Relaxed structures from a DFT study of these cases:
- Cu on Ga's site with added H near the interface of amorphous Al2O3 on amorphous InGaZnO4
- Cu on Ga's site near the interface of amorphous Al2O3 on amorphous InGaZnO4

They can include metastable forms and reference structures, such as a clean host or a free molecule. Learned potentials proposed many of the starting structures, and made any amorphous part.

A periodic cell (Al52CuGa19In20O158Zn20), relaxed in r2SCAN:
270
Lattice="11 0 0 0 11 0 0 0 25.6374" pbc="T T T"
O 7.578 9.481 0.216
O 0.283 9.914 0.236
Ga 8.304 3.747 0.305
In 2.575 3.945 0.492
Zn 6.945 0.248 0.687
Zn 3.553 0.54 0.681
O 5.721 7.183 0.663
In 9.415 9.09 1.042
Ga 5.696 5.296 1.077
O 8.98 5.32 1.088
In 3.591 7.517 1.07
O 1.399 7.719 1.126
O 5.842 3.223 1.177
In 10.957 6.143 1.164
O 3.841 5.388 1.306
O 3.079 2.198 1.647
O 9.079 2.656 1.606
Zn 10.982 2.886 1.627
O 3.347 9.816 1.604
O 0.405 0.966 1.734
Zn 1.47 9.642 1.836
O 0.933 4.457 2.168
O 5.826 0.288 2.357
O 9.629 7.541 2.521
O 8.79 10.599 2.459
Ga 5.802 2.119 2.58
O 6.4 5.545 2.867
Zn 8.448 5.807 2.942
Ga 10.365 0.303 3.082
O 4.313 7.694 3.078
Ga 2.837 2.019 3.442
Zn 8.858 2.873 3.507
O 0.391 9.724 3.479
In 4.265 9.878 3.504
O 1.035 6.71 3.663
O 7.164 2.098 3.831
O 4.592 2.684 3.895
Zn 4.997 4.694 3.981
Ga 1.319 4.874 3.955
Ga 10.721 7.976 3.953
In 7.375 10.916 4.126
O 2.89 0.362 4.184
O 9.379 4.551 4.241
Zn 2.862 7.109 4.213
In 6.042 7.317 4.297
O 1.635 3.014 4.374
O 10.111 1.465 4.483
O 3.203 5.191 4.543
O 6.028 9.378 4.453
O 7.938 6.891 5.01
Zn 1.568 10.162 5.038
O 2.927 8.812 5.083
Ga 5.713 2.429 5.505
O 6.181 4.232 5.548
O 8.755 10.081 5.499
Zn 0.094 2.979 5.652
O 10.659 8.141 5.746
O 6.528 0.866 5.909
O 0.842 4.941 5.879
In 8.337 4.992 5.966
O 5.05 6.824 6.123
In 2.762 4.052 6.337
In 9.771 0.562 6.502
O 4.118 2.377 6.582
In 8.683 8.246 6.601
Zn 0.326 6.58 6.744
O 0.827 10.754 6.739
In 3.823 8.285 6.903
Zn 2.697 0.935 7.024
O 9.681 2.661 6.992
O 1.466 2.553 7.159
O 4.082 10.402 7.222
Zn 5.718 5.411 7.335
O 9.452 6.314 7.375
O 1.734 7.716 7.637
In 6.358 10.814 7.644
O 7.462 4.498 7.801
O 7.03 8.793 7.788
Ga 0.817 9.323 7.947
O 3.97 4.554 8.011
O 8.42 0.437 8.143
In 8.087 2.591 8.51
Ga 4.375 2.666 8.53
O 6.08 1.947 8.578
O 10.106 9.072 8.623
In 0.273 3.061 8.821
O 3.268 1.171 9.041
Zn 8.629 5.528 9.024
O 4.158 8.347 8.991
Ga 3.854 10.255 9.124
O 5.831 6.061 9.325
O 1.954 9.783 9.408
O 10.933 1.109 9.489
O 9.471 3.817 9.637
In 6.235 8.095 9.605
Zn 2.283 7.681 9.701
O 5.638 10.507 9.684
Ga 4.262 5.255 9.811
O 1.74 3.871 10.025
In 9.329 10.952 10.006
Zn 1.635 0.573 10.107
Ga 9.993 7.931 10.145
O 8.343 7.058 10.195
O 4.49 3.429 10.313
O 0.488 6.961 10.404
Zn 6.093 1.315 10.495
O 8.052 1.556 10.568
O 3.127 6.303 10.736
Ga 2.923 3.004 11.265
O 9.752 9.398 11.308
In 1.282 5.353 11.612
O 6.035 8.685 11.638
O 2.201 1.385 11.712
In 9.205 2.867 11.729
O 3.501 9.341 11.946
Zn 7.716 6.346 11.968
O 5.234 1.278 12.199
O 10.995 3.67 12.239
Cu 4.53 7.823 12.266
O 8.135 4.564 12.377
Zn 5.154 10.387 12.383
O 2.912 4.235 12.596
O 10.112 1.061 12.741
O 5.757 6.566 12.808
Ga 0.938 1.243 13.039
Ga 9.794 8.992 13.119
O 8.358 7.771 13.242
Ga 2.283 9.075 13.342
Zn 4.377 5.12 13.387
O 0.537 8.278 13.422
O 3.264 7.29 13.456
O 0.578 5.612 13.627
Ga 5.903 2.127 13.653
O 7.767 2.216 13.735
Ga 6.635 8.181 13.77
O 1.545 10.73 13.899
O 5.868 3.928 13.952
Al 0.078 3.985 14.037
Al 7.756 4.099 14.041
O 6.227 10.001 14.048
O 0.995 2.496 14.332
Al 0.624 6.975 14.646
O 9.521 9.969 14.629
In 9.292 1.097 14.774
O 9.448 3.791 14.824
O 7.493 5.593 15.063
O 3.12 9.201 15.102
O 5.314 1.429 15.307
O 4.124 5.691 15.39
Al 3.665 7.494 15.369
O 5.722 7.582 15.363
O 10.214 7.238 15.643
Al 1.959 10.425 15.645
Al 6.171 10.877 15.597
O 1.982 6.769 15.703
O 3.079 3.386 15.844
Al 5.835 5.682 15.84
Al 1.421 2.512 16.078
O 0.676 4.26 16.076
Al 2.466 5.04 16.079
Al 8.654 6.497 16.096
Al 9.841 8.982 16.085
O 7.791 0.322 16.179
O 2.257 0.985 16.304
Al 4.607 2.732 16.392
O 8.197 8.251 16.393
O 0.492 9.652 16.38
O 10.543 1.867 16.47
Al 9.838 3.573 16.658
O 5.767 4.071 16.754
O 5.538 9.763 16.811
Al 6.521 8.217 16.96
O 8.089 2.8 17.235
O 8.954 5.132 17.21
O 3.942 7.667 17.323
O 6.685 6.354 17.402
Al 7.292 4.316 17.626
Al 7.89 1.138 17.748
O 2.739 10.161 17.71
O 4.317 1.908 17.913
O 2.516 5.215 17.854
Al 4.2 9.313 17.862
Al 2.647 1.047 18.141
O 1.552 2.57 18.061
Al 0.998 9.577 18.09
Al 2.733 6.869 18.361
O 10.334 3.505 18.499
Al 10.887 1.778 18.626
Al 1.161 4.296 18.641
O 1.376 7.944 18.584
O 10.188 9.087 18.555
O 6.501 0.525 18.662
O 9.32 0.796 18.732
O 6.741 8.486 18.736
O 0.87 0.199 18.834
O 0.129 5.741 18.911
Al 9.468 5.032 19.217
Al 7.213 6.771 19.163
O 7.48 4.717 19.346
O 8.95 6.823 19.343
Al 10.697 7.433 19.285
Al 5.128 1.504 19.468
O 4.558 9.343 19.648
Al 9.479 10.297 19.651
Al 6.388 9.967 19.8
O 3.348 0.89 19.889
O 3.47 6.729 19.963
O 1.891 4.234 20.347
O 0.445 1.914 20.446
O 5.959 6.378 20.365
O 5.986 2.794 20.46
O 7.998 10.166 20.52
Al 0.972 0.2 20.718
Al 6.163 4.612 20.791
Al 4.854 7.758 20.751
O 5.572 0.346 20.889
O 2.07 9.761 20.856
O 9.778 4.698 20.95
O 0.107 7.477 21.015
Al 3.761 10.473 20.951
Al 2.957 5.464 21.071
O 10.444 10.367 21.084
Al 1.303 2.992 21.475
O 6.207 8.769 21.479
O 4.387 4.567 21.648
Al 6.6 1.652 21.819
Al 0.062 5.777 21.815
Al 1.669 8.171 21.775
O 3.618 8.241 22.012
Al 7.597 9.609 22.146
O 8.267 2.332 22.25
O 1.831 6.277 22.162
O 7.194 4.845 22.309
Al 8.875 4.181 22.391
O 0.999 0.47 22.538
O 2.698 2.447 22.5
O 0.451 3.973 22.64
O 3.872 10.927 22.767
Al 4.147 3.358 22.919
Al 10.611 10.238 22.872
O 6.998 0.099 23.019
O 9.068 9.072 22.999
O 5.614 2.386 23.133
O 9.797 5.93 23.1
Al 2.472 0.849 23.309
O 0.774 8.858 23.278
O 5.034 6.439 23.618
Al 4.155 7.909 23.636
Al 6.586 5.753 23.712
Al 5.356 10.828 23.748
Al 9.289 7.455 23.765
Al 8.699 1.709 23.871
O 9.999 0.526 24.191
O 9.316 3.533 24.203
O 7.59 7.158 24.196
Al 0.102 3.94 24.33
O 5.367 9.122 24.258
O 4.062 3.469 24.688
O 2.839 8.054 24.767
O 2.152 0.534 24.972
Al 5.716 2.64 25.026
Al 1.053 8.395 25.012
O 6.699 4.601 25.1
O 5.201 0.806 25.239
O 7.504 1.95 25.185
O 1 5.152 25.213
O 10.275 7.662 25.231
Al 6.567 8.216 25.201
O 0.589 2.579 25.341
Al 0.444 0.745 25.499

A periodic cell (Al52CuGa19In20O158Zn20, charge -2), relaxed in r2SCAN:
270
Lattice="11 0 0 0 11 0 0 0 25.6374" pbc="T T T"
Ga 8.301 3.738 0.316
O 7.601 9.496 0.259
O 0.298 9.921 0.273
In 2.579 3.936 0.501
Zn 6.873 0.25 0.599
Zn 3.647 0.491 0.684
O 5.742 7.184 0.738
Ga 5.704 5.289 1.109
O 8.976 5.313 1.094
In 3.582 7.491 1.107
In 9.425 9.082 1.123
O 5.883 3.224 1.189
In 10.949 6.129 1.167
O 1.382 7.698 1.158
O 3.846 5.37 1.331
O 3.099 2.185 1.599
O 9.07 2.64 1.608
O 3.358 9.732 1.556
Zn 10.968 2.872 1.661
O 0.431 0.962 1.769
Zn 1.497 9.613 1.872
O 5.612 0.297 2.129
O 0.914 4.453 2.181
Ga 5.792 2.058 2.557
O 9.672 7.492 2.574
O 8.862 10.508 2.609
O 6.402 5.518 2.904
Zn 8.454 5.76 2.957
Ga 10.44 0.273 3.148
O 4.321 7.668 3.121
Ga 2.861 1.968 3.387
In 4.377 9.854 3.416
Zn 8.81 2.779 3.517
O 0.451 9.676 3.532
O 1.12 6.682 3.747
O 7.136 1.911 3.818
O 4.601 2.626 3.879
O 2.942 0.278 4.038
Zn 4.998 4.639 4.017
Ga 1.338 4.82 3.966
Ga 10.784 7.923 4.007
O 9.269 4.477 4.243
O 1.636 2.919 4.319
In 6.078 7.308 4.295
O 6.184 9.381 4.299
Zn 2.94 7.075 4.369
In 7.599 10.881 4.383
O 10.037 1.428 4.494
O 3.194 5.113 4.566
Zn 1.711 10.139 5.02
O 7.934 6.865 5.08
O 3.077 8.809 5.186
Ga 5.673 2.289 5.52
O 6.161 4.098 5.54
Zn 0.05 2.757 5.605
O 0.764 4.747 5.837
O 10.672 8.008 5.804
O 8.873 10.055 5.803
O 6.566 0.794 6.045
In 8.242 4.921 5.971
O 5.051 6.752 6.08
In 2.72 3.869 6.299
O 4.061 2.162 6.523
Zn 0.266 6.369 6.715
In 8.678 8.15 6.745
O 0.919 10.597 6.72
In 9.897 0.367 7.033
In 3.95 8.221 7.019
O 1.407 2.379 7.113
O 9.652 2.495 7.088
Zn 2.702 0.752 7.172
Zn 5.592 5.299 7.338
O 9.401 6.146 7.397
O 1.799 7.447 7.544
O 4.116 10.285 7.492
O 7.391 4.346 7.796
Ga 0.823 9.034 7.762
In 6.283 10.732 7.817
O 3.929 4.391 7.915
O 6.929 8.69 7.867
O 10.099 8.808 8.429
O 8.315 0.306 8.455
In 7.99 2.488 8.544
Ga 4.306 2.631 8.482
O 5.978 1.834 8.6
In 0.173 2.964 8.722
Zn 8.452 5.458 9.033
O 3.213 1.171 9.107
O 4.13 8.166 9.137
O 10.821 0.915 9.226
O 5.933 6.029 9.19
O 1.808 9.607 9.255
Zn 2.245 7.369 9.527
Ga 3.75 10.031 9.475
O 9.428 3.766 9.667
In 6.23 8.054 9.791
O 5.612 10.381 9.903
Zn 1.535 0.409 9.958
O 1.574 3.767 9.978
Ga 9.961 7.849 10.043
O 8.316 6.984 10.236
O 4.532 3.319 10.336
Ga 4.791 5.207 10.343
O 0.441 6.826 10.33
In 9.256 0.14 10.41
Zn 5.896 1.388 10.542
O 3.086 5.963 10.568
O 7.852 1.716 10.669
Ga 2.864 2.937 11.103
O 9.696 9.297 11.219
O 3.295 9.892 11.39
O 2.029 1.377 11.526
In 1.159 5.189 11.532
In 9.136 2.976 11.708
O 6.095 8.519 11.907
O 5.556 5.747 11.959
Zn 7.499 6.314 12
Cu 3.505 7.023 12.011
Zn 5.117 10.21 12.12
O 10.048 0.912 12.338
O 5.186 1.16 12.291
O 0.033 3.423 12.368
O 8.264 4.642 12.516
O 2.798 4.047 12.581
Ga 0.796 1.367 12.822
Ga 2.233 9.297 12.77
Ga 9.765 8.934 13.028
O 0.573 8.331 13.21
Zn 4.442 4.769 13.277
O 8.347 7.732 13.318
O 0.388 5.601 13.485
O 3.492 8.101 13.456
Ga 6.021 1.937 13.67
Ga 6.67 8.471 13.692
O 1.589 10.772 13.713
O 7.899 2.168 13.753
O 5.934 3.747 13.997
Al 0.04 3.969 14.128
Al 7.756 4.068 14.098
O 6.42 10.249 14.06
Al 0.637 7.017 14.42
O 0.573 2.179 14.451
O 9.613 10.023 14.515
In 9.444 1.141 14.802
O 9.414 3.815 14.934
O 7.453 5.606 15.048
O 4.152 5.761 15.129
Al 3.655 7.61 15.177
O 5.772 7.674 15.223
O 5.441 1.469 15.419
O 2.019 6.798 15.428
Al 1.842 10.524 15.441
O 10.268 7.314 15.486
O 3.198 9.405 15.524
Al 6.359 10.971 15.649
O 3.104 3.385 15.757
O 0.789 4.278 15.839
Al 5.806 5.812 15.792
Al 2.511 5.09 15.942
Al 8.704 6.551 15.94
Al 9.874 9.035 15.987
Al 1.408 2.522 16.113
O 7.981 0.38 16.252
O 2.21 0.963 16.336
O 8.253 8.284 16.349
Al 4.649 2.798 16.381
O 0.486 9.761 16.368
O 10.504 1.948 16.661
Al 9.705 3.602 16.75
O 5.707 4.215 16.75
O 5.646 9.829 16.766
Al 6.558 8.272 16.948
Al 3.979 9.435 17.102
O 8.957 5.257 17.17
O 4 7.672 17.191
O 8.018 2.936 17.288
O 6.648 6.445 17.385
Al 7.242 4.51 17.613
O 2.5 5.331 17.728
Al 7.941 1.258 17.792
O 4.298 2.021 17.922
O 1.573 2.679 18.041
O 2.837 10.26 18.034
Al 1.053 9.689 18.108
Al 2.663 1.108 18.204
Al 2.82 6.97 18.328
O 10.334 3.622 18.512
O 1.406 8.002 18.47
O 6.492 0.652 18.585
Al 10.882 1.873 18.649
O 10.258 9.199 18.623
Al 1.22 4.401 18.651
O 6.821 8.589 18.696
O 0.871 0.316 18.85
O 9.295 0.907 18.86
O 0.167 5.823 18.927
Al 9.485 5.149 19.232
Al 7.248 6.895 19.171
O 7.505 4.864 19.333
O 8.994 6.93 19.338
Al 10.755 7.53 19.272
Al 5.135 1.64 19.479
Al 6.36 10.116 19.635
Al 9.447 10.35 19.701
O 3.486 6.799 19.945
O 4.699 9.399 19.875
O 3.376 1.043 19.954
O 1.952 4.295 20.333
O 6.014 2.941 20.431
O 5.984 6.497 20.362
O 0.464 2.006 20.461
O 7.929 10.098 20.5
Al 0.95 0.275 20.748
Al 6.184 4.741 20.803
O 5.679 0.499 20.861
Al 4.906 7.879 20.856
O 2.059 9.827 20.863
Al 3.757 10.544 20.895
O 9.785 4.787 20.956
O 0.145 7.563 21.007
Al 2.975 5.564 21.072
O 10.4 10.482 21.135
Al 1.347 3.067 21.484
O 4.403 4.677 21.664
Al 6.623 1.767 21.803
Al 0.056 5.861 21.822
Al 1.692 8.23 21.809
O 6.209 8.65 21.886
O 3.571 8.202 22.083
O 8.297 2.397 22.24
O 1.808 6.3 22.168
Al 7.593 9.625 22.171
O 7.222 4.932 22.319
Al 8.903 4.249 22.411
O 2.725 2.514 22.523
O 1.026 0.525 22.557
O 0.438 4.005 22.641
O 3.905 10.96 22.712
Al 4.168 3.454 22.928
Al 10.62 10.283 22.91
O 7.039 0.154 23.032
O 9.086 9.113 23.021
O 5.659 2.525 23.106
O 9.795 5.999 23.104
Al 2.517 0.887 23.314
O 0.785 8.905 23.308
O 5.033 6.445 23.734
Al 4.165 7.923 23.692
Al 5.379 10.803 23.697
Al 6.602 5.797 23.751
Al 9.275 7.506 23.803
Al 8.699 1.718 23.855
O 10.016 0.555 24.206
O 9.331 3.561 24.211
Al 0.119 3.924 24.339
O 7.602 7.181 24.28
O 5.309 9.166 24.405
O 4.077 3.521 24.694
O 2.818 8.016 24.798
O 2.195 0.534 24.974
Al 5.732 2.689 25.003
Al 1.054 8.404 25.044
O 5.197 0.865 25.121
O 6.708 4.607 25.107
O 7.513 1.972 25.169
O 1.004 5.145 25.221
O 10.274 7.685 25.262
Al 6.556 8.235 25.266
O 0.606 2.574 25.362
Al 0.491 0.743 25.53

A periodic cell (Al52CuGa19In20O158Zn20, charge +1, net moment 1 μB), relaxed in r2SCAN:
270
Lattice="11 0 0 0 11 0 0 0 25.6374" pbc="T T T"
O 7.573 9.412 0.242
O 0.273 9.872 0.244
Ga 8.299 3.68 0.313
In 2.556 3.865 0.475
Zn 6.926 0.183 0.646
Zn 3.534 0.476 0.627
O 5.716 7.139 0.727
Ga 5.673 5.213 1.034
O 8.966 5.245 1.123
In 10.934 6.079 1.079
In 3.533 7.415 1.091
O 1.369 7.662 1.119
In 9.419 9.02 1.052
O 5.828 3.1 1.178
O 3.828 5.3 1.3
O 3.342 9.755 1.544
O 3.085 2.119 1.629
O 9.086 2.571 1.591
Zn 10.985 2.844 1.665
O 0.402 0.916 1.754
Zn 1.474 9.583 1.825
O 0.925 4.45 2.16
O 5.835 0.136 2.381
O 9.738 7.445 2.494
O 8.816 10.466 2.529
Ga 5.774 1.986 2.575
O 6.389 5.362 2.804
Zn 8.547 5.703 2.999
Ga 10.395 0.197 3.104
O 4.248 7.644 3.083
Ga 2.805 1.912 3.412
In 4.259 9.806 3.425
Zn 8.8 2.744 3.467
O 0.474 9.66 3.515
O 7.135 1.948 3.836
O 1.25 6.718 3.783
O 4.571 2.528 3.912
Zn 4.998 4.531 3.941
Ga 1.433 4.858 3.916
Ga 10.846 7.89 3.907
In 6.099 7.167 3.97
O 2.898 0.26 4.16
In 7.358 10.821 4.176
O 1.638 2.956 4.318
O 9.399 4.36 4.281
O 10.104 1.379 4.482
O 3.258 5.063 4.593
Zn 3.047 7.033 4.58
O 5.978 9.235 4.559
O 7.944 6.716 4.806
Zn 1.664 10.034 5.096
O 3.13 8.813 5.276
Ga 5.655 2.27 5.533
Zn 10.988 3 5.481
O 6.187 4.06 5.487
O 8.732 10.042 5.543
O 10.551 8.021 5.681
O 0.831 4.833 5.833
O 5.124 6.729 5.858
O 6.479 0.733 5.989
In 8.279 4.756 5.976
In 2.718 3.893 6.345
In 8.551 8.132 6.415
In 9.829 0.54 6.476
In 4.871 8.659 6.493
Zn 0.076 6.396 6.607
O 4.098 2.231 6.68
O 0.799 10.58 6.746
O 9.62 2.753 6.931
Zn 2.598 0.846 7.091
O 1.371 2.399 7.089
Zn 5.677 5.343 7.113
O 9.182 6.244 7.304
O 4.29 10.414 7.416
O 6.792 8.717 7.561
O 1.341 7.355 7.726
O 7.289 4.34 7.806
O 4.044 4.506 7.887
In 6.528 10.841 7.877
Ga 0.7 9.07 7.95
O 8.534 0.561 8.105
Ga 4.38 2.521 8.618
In 7.992 2.579 8.645
In 0.081 3.059 8.635
O 9.969 9.039 8.673
O 6.011 1.69 8.888
Zn 8.33 5.576 9.019
O 3.192 1.067 9.111
O 5.967 6.191 9.126
Ga 3.543 10.163 9.122
Zn 1.576 6.164 9.191
O 1.74 9.823 9.276
O 9.384 3.934 9.592
Ga 4.469 5.277 9.604
O 4.452 8.684 9.553
O 1.532 4.152 9.659
O 10.754 1.306 9.77
In 6.456 8.153 9.81
O 6.984 10.225 10.019
Zn 1.447 0.557 10.112
In 9.143 10.916 10.063
O 4.295 3.508 10.242
Ga 9.958 8.005 10.239
O 3.159 6.293 10.291
O 8.312 7.11 10.292
O 0.251 6.793 10.532
O 8.088 1.695 10.671
Zn 6.311 0.942 10.888
Ga 2.587 3.385 11.056
Cu 3.513 7.987 11.072
O 9.879 9.472 11.408
O 2.112 1.65 11.634
In 9.431 2.991 11.609
O 3.088 9.77 11.728
In 1.207 5.814 12.075
O 5.745 7.94 12.107
Zn 7.957 6.395 12.172
O 5.12 1.466 12.272
O 0.159 3.838 12.321
O 8.335 4.594 12.416
O 5.878 6.466 12.358
Zn 3.582 0.427 12.499
O 2.798 4.473 12.489
O 2.767 7.27 12.727
O 10.106 1.204 12.823
Zn 4.159 5.681 13
Ga 0.903 1.401 13.058
Ga 2.207 9.04 13.214
Ga 9.746 9.148 13.237
O 8.285 7.973 13.274
O 0.456 8.411 13.609
Ga 5.845 2.307 13.713
O 7.674 2.296 13.792
Ga 6.572 8.547 13.776
O 1.867 10.945 13.795
O 5.907 4.176 13.93
O 0.291 5.779 13.931
Al 7.877 4.113 14.036
O 6.319 10.288 14.044
Al 0.086 4.055 14.17
O 1.054 2.585 14.384
In 9.226 1.224 14.825
O 9.562 10.125 14.757
O 9.472 3.676 14.885
Al 0.542 7.17 14.916
O 3.145 9.127 14.913
O 7.611 5.635 15.029
O 4.038 5.806 15.089
O 5.698 7.59 15.221
O 5.282 1.568 15.347
Al 5.804 5.458 15.276
Al 3.74 7.559 15.533
Al 6.189 0.012 15.613
Al 2.103 10.468 15.583
O 2.021 6.872 15.774
O 3.095 3.475 15.858
O 10.184 7.377 15.956
Al 1.453 2.559 16.126
O 0.698 4.311 16.112
Al 2.45 5.107 16.055
O 7.779 0.463 16.245
Al 8.555 6.628 16.237
O 2.328 1.035 16.292
O 8.114 8.432 16.322
Al 9.814 9.139 16.28
O 0.62 9.698 16.28
Al 4.598 2.835 16.444
O 10.581 1.911 16.556
O 5.732 4.226 16.647
Al 9.817 3.598 16.729
O 5.511 9.802 16.736
Al 6.48 8.233 16.897
O 9.003 5.177 17.22
O 8.037 2.917 17.29
O 6.884 6.454 17.371
O 4.011 7.707 17.361
Al 7.254 4.505 17.558
O 2.826 10.191 17.639
Al 7.865 1.252 17.81
O 2.549 5.265 17.839
Al 4.287 9.367 17.914
O 4.341 2.017 17.957
Al 1.078 9.641 17.989
Al 2.687 1.098 18.136
O 1.595 2.612 18.063
Al 2.736 6.911 18.371
O 10.162 9.182 18.352
O 10.368 3.549 18.524
Al 10.908 1.808 18.59
Al 1.177 4.339 18.628
O 1.392 8.023 18.553
O 6.478 0.558 18.676
O 9.317 0.862 18.748
O 6.663 8.545 18.704
O 0.919 0.217 18.787
O 0.157 5.798 18.881
Al 9.471 5.097 19.168
Al 7.227 6.852 19.158
Al 10.721 7.488 19.216
O 7.463 4.811 19.317
O 8.975 6.923 19.306
Al 5.143 1.561 19.495
Al 9.482 10.328 19.592
O 4.55 9.385 19.69
Al 6.388 10.007 19.813
O 3.37 0.92 19.876
O 3.457 6.761 19.971
O 1.881 4.25 20.343
O 0.461 1.903 20.408
O 5.969 6.433 20.371
O 6.021 2.837 20.469
O 8.018 10.158 20.49
Al 0.986 0.195 20.681
Al 6.201 4.658 20.777
Al 4.852 7.787 20.769
O 5.587 0.391 20.91
O 9.764 4.766 20.899
O 2.108 9.777 20.859
O 0.132 7.53 20.955
O 10.471 10.325 21.015
Al 3.773 10.527 20.956
Al 2.952 5.475 21.072
Al 1.28 2.993 21.453
O 6.202 8.813 21.486
O 4.389 4.589 21.652
Al 6.621 1.686 21.826
Al 0.035 5.832 21.751
Al 1.688 8.18 21.765
O 3.616 8.194 22.045
O 1.792 6.263 22.149
Al 7.619 9.621 22.13
O 8.298 2.329 22.244
O 7.227 4.841 22.304
Al 8.937 4.186 22.373
O 0.988 0.471 22.499
O 2.68 2.464 22.495
O 0.329 3.893 22.607
Al 10.624 10.223 22.83
O 3.871 10.934 22.765
Al 4.149 3.361 22.912
O 7.019 0.094 23.023
O 9.078 9.058 22.972
O 5.621 2.392 23.133
O 9.797 5.939 23.062
Al 2.453 0.85 23.29
O 0.785 8.857 23.265
Al 6.603 5.706 23.722
O 5.049 6.4 23.688
Al 9.272 7.444 23.747
Al 4.149 7.861 23.665
Al 5.365 10.781 23.724
Al 8.703 1.682 23.862
O 10.008 0.499 24.175
O 9.305 3.515 24.233
O 7.592 7.118 24.219
Al 0.095 3.869 24.318
O 5.363 9.083 24.267
O 4.054 3.419 24.686
O 2.823 7.994 24.779
O 2.124 0.494 24.942
Al 5.709 2.583 25.02
Al 1.046 8.367 24.998
O 6.684 4.54 25.112
O 5.204 0.749 25.224
O 7.504 1.895 25.177
O 1.009 5.092 25.168
O 10.271 7.629 25.203
Al 6.544 8.156 25.222
O 0.589 2.536 25.366
Al 0.427 0.701 25.505
